Relaxed structures: Pbca PdS2(001) on P4mm BaTiO3(100)

1 cell of PdS2(001) on 2 of BaTiO3(100), with [010] along [011]; the film is strained by +3.8% and +1.6% in the plane and −5.2% along its normal. The learned potential PET-MAD placed the film on the substrate, for up to three pairs of terminations. DFT then relaxed up to 6 Å on each side of the interface, with the rest of the substrate held and the rest of the film rigid, and the same atoms of each slab alone.

The interface (10 Ba, 30 O, 12 Pd, 24 S and 10 Ti atoms), relaxed in r2SCAN+rVV10:
86
Lattice="3.9762 4.0379 0 -3.9762 4.0379 0 0 0 53.76" pbc="T T F"
O 0.096 1.929 7.009
O -1.941 3.887 7.031
O 2.035 3.887 7.031
O 0.096 5.967 7.009
Ti -2.064 2.096 7.142
Ti 1.912 2.096 7.142
Ba -0.019 4.047 8.942
Ba 3.957 4.047 8.942
O -1.966 6.004 9.022
O 2.011 6.004 9.022
O 0.048 1.962 11.009
Ti -2.057 2.101 11.027
Ti 1.919 2.101 11.027
O -1.969 3.935 11.012
O 2.007 3.935 11.012
O 0.048 6 11.009
Ba 0 0.013 12.995
Ba 0 4.051 12.995
O -1.988 6.012 12.995
O 1.988 6.012 12.995
O 0 1.974 14.983
Ti -1.988 2.087 14.983
Ti 1.988 2.087 14.983
O -1.988 3.953 14.983
O 1.988 3.953 14.983
O 0 6.012 14.983
Ba 0 0.013 16.971
Ba 0 4.051 16.971
O -1.988 6.012 16.971
O 1.988 6.012 16.971
O 0 1.974 18.959
Ti -1.988 2.087 18.959
Ti 1.988 2.087 18.959
O -1.988 3.953 18.959
O 1.988 3.953 18.959
O 0 6.012 18.959
Ba -0.004 0.009 20.939
Ba -0.004 4.048 20.932
O -1.985 6.01 20.906
O 1.992 6.011 20.909
O 0.008 1.983 22.948
O 0.009 6.017 22.946
Ti -2.01 2.077 22.992
Ti 1.965 2.077 22.998
O -1.993 3.97 22.955
O 1.995 3.97 22.956
Ba -0.015 4.062 24.834
Ba -0.017 0.021 24.91
O -1.983 6.007 24.857
O 1.997 6.008 24.856
S -1.592 3.305 27.744
S 1.514 4.165 27.805
Pd 0.409 2.167 28.355
Pd 0.425 6.19 28.357
S 3.307 4.188 28.866
S -1.561 5.065 28.897
S 0.39 3.008 31.333
S 1.259 6.175 31.336
Pd -1.609 4.146 31.894
Pd 2.367 4.146 31.898
S 0.366 1.245 32.464
S -0.498 6.156 32.458
S -1.627 3.262 34.909
S 1.49 4.135 34.911
Pd 0.378 2.127 35.472
Pd 0.376 6.162 35.471
S 3.243 4.152 36.031
S -1.603 5.025 36.036
S 0.39 3.007 38.483
S 1.257 6.173 38.488
Pd -1.609 4.146 39.046
Pd 2.366 4.145 39.046
S 0.366 1.245 39.61
S -0.498 6.156 39.605
S -1.627 3.262 42.055
S 1.49 4.135 42.057
Pd 0.378 2.127 42.618
Pd 0.376 6.162 42.617
S 3.245 4.154 43.17
S -1.605 5.027 43.175
S 0.369 2.994 45.641
S 1.243 6.156 45.645
Pd -1.634 4.136 46.156
Pd 2.357 4.12 46.157
S 0.345 1.219 46.761
S -0.525 6.133 46.754

The strained slab of Pbca PdS2(001) alone (12 Pd and 24 S atoms), relaxed in r2SCAN+rVV10:
36
Lattice="3.9762 4.0379 0 -3.9762 4.0379 0 0 0 33.6" pbc="T T F"
S -1.645 3.239 7.285
S 1.453 4.122 7.289
Pd 0.347 2.125 7.896
Pd 0.366 6.143 7.895
S 3.226 4.143 8.406
S -1.622 5.017 8.412
S 0.377 3.007 10.875
S 1.247 6.173 10.879
Pd -1.621 4.146 11.437
Pd 2.356 4.143 11.436
S 0.354 1.243 12.005
S -0.51 6.154 11.999
S -1.639 3.26 14.45
S 1.478 4.133 14.452
Pd 0.365 2.125 15.013
Pd 0.364 6.159 15.012
S 3.231 4.15 15.572
S -1.615 5.023 15.577
S 0.378 3.005 18.024
S 1.245 6.171 18.029
Pd -1.621 4.144 18.587
Pd 2.354 4.143 18.587
S -0.51 6.154 19.146
S 0.354 1.243 19.151
S -1.639 3.26 21.596
S 1.478 4.133 21.599
Pd 0.365 2.125 22.159
Pd 0.364 6.159 22.158
S 3.233 4.152 22.712
S -1.617 5.025 22.716
S 0.357 2.991 25.183
S 1.23 6.154 25.186
Pd -1.646 4.134 25.697
Pd 2.344 4.118 25.698
S 0.333 1.217 26.302
S -0.537 6.13 26.294
